Relaxed crystal structures

LaReN3 (Pm-3m), relaxed in PBE:
{"group": "Pm-3m", "cell": {"a": 3.959}, "sites": [["La", "1a", 0, 0, 0], ["N", "3c", 0, 0.5, 0.5], ["Re", "1b", 0.5, 0.5, 0.5]]}

LaReN3 (R-3c), relaxed in r2SCAN:
{"group": "R-3c", "cell": {"a": 5.581, "c": 13.616}, "sites": [["La", "6a", 0, 0, 0.25], ["Re", "6b", 0, 0, 0], ["N", "18e", 0.5316, 0, 0.25]]}

LaNbN3 (R-3c), relaxed in r2SCAN:
{"group": "R-3c", "cell": {"a": 5.793, "c": 13.935}, "sites": [["La", "6a", 0, 0, 0.25], ["Nb", "6b", 0, 0, 0], ["N", "18e", 0.5666, 0, 0.25]]}

LaOsN3 (R-3c), relaxed in r2SCAN:
{"group": "R-3c", "cell": {"a": 5.558, "c": 13.548}, "sites": [["La", "6a", 0, 0, 0.25], ["Os", "6b", 0, 0, 0], ["N", "18e", 0.5361, 0, 0.25]]}

LaNiBe3 (I4mm), relaxed in PBE:
{"group": "I4mm", "cell": {"a": 3.936, "c": 9.388}, "sites": [["La", "2a", 0, 0, 0], ["Ni", "2a", 0, 0, 0.6221], ["Be", "2a", 0, 0, 0.3606], ["Be", "4b", 0, 0.5, 0.2489]]}

LaCoAl3 (I4mm), relaxed in r2SCAN:
{"group": "I4mm", "cell": {"a": 4.231, "c": 10.855}, "sites": [["La", "2a", 0, 0, 0], ["Co", "2a", 0, 0, 0.6239], ["Al", "2a", 0, 0, 0.3998], ["Al", "4b", 0, 0.5, 0.2407]]}

LaCoAl3 (I4mm), no spin, relaxed in r2SCAN:
{"group": "I4mm", "cell": {"a": 4.257, "c": 10.593}, "sites": [["La", "2a", 0, 0, 0], ["Co", "2a", 0, 0, 0.6315], ["Al", "2a", 0, 0, 0.408], ["Al", "4b", 0, 0.5, 0.2411]]}

LaBeAl3 (I4mm), relaxed in r2SCAN:
{"group": "I4mm", "cell": {"a": 4.22, "c": 10.704}, "sites": [["La", "2a", 0, 0, 0], ["Be", "2a", 0, 0, 0.6175], ["Al", "2a", 0, 0, 0.3937], ["Al", "4b", 0, 0.5, 0.2397]]}

LaGaAl3 (I4mm), relaxed in r2SCAN:
{"group": "I4mm", "cell": {"a": 4.305, "c": 11.168}, "sites": [["La", "2a", 0, 0, 0], ["Ga", "2a", 0, 0, 0.6115], ["Al", "2a", 0, 0, 0.3842], ["Al", "4b", 0, 0.5, 0.2472]]}

LaAl3B (I4mm), relaxed in PBE:
{"group": "I4mm", "cell": {"a": 4.104, "c": 10.441}, "sites": [["La", "2a", 0, 0, 0], ["B", "2a", 0, 0, 0.6177], ["Al", "2a", 0, 0, 0.3986], ["Al", "4b", 0, 0.5, 0.2351]]}

LaCrN3 (Pm-3m), relaxed in PBE:
{"group": "Pm-3m", "cell": {"a": 3.836}, "sites": [["La", "1a", 0, 0, 0], ["N", "3c", 0, 0.5, 0.5], ["Cr", "1b", 0.5, 0.5, 0.5]]}

LiLaAl3 (I-4m2), relaxed in PBE:
{"group": "I-4m2", "cell": {"a": 4.383, "c": 11.194}, "sites": [["La", "2a", 0, 0, 0], ["Li", "2c", 0, 0.5, 0.25], ["Al", "2d", 0, 0.5, 0.75], ["Al", "4e", 0, 0, 0.3851]]}

LiLaAl3 (I4mm), relaxed in r2SCAN:
{"group": "I4mm", "cell": {"a": 4.266, "c": 11.468}, "sites": [["La", "2a", 0, 0, 0], ["Li", "2a", 0, 0, 0.6203], ["Al", "2a", 0, 0, 0.3942], ["Al", "4b", 0, 0.5, 0.2529]]}
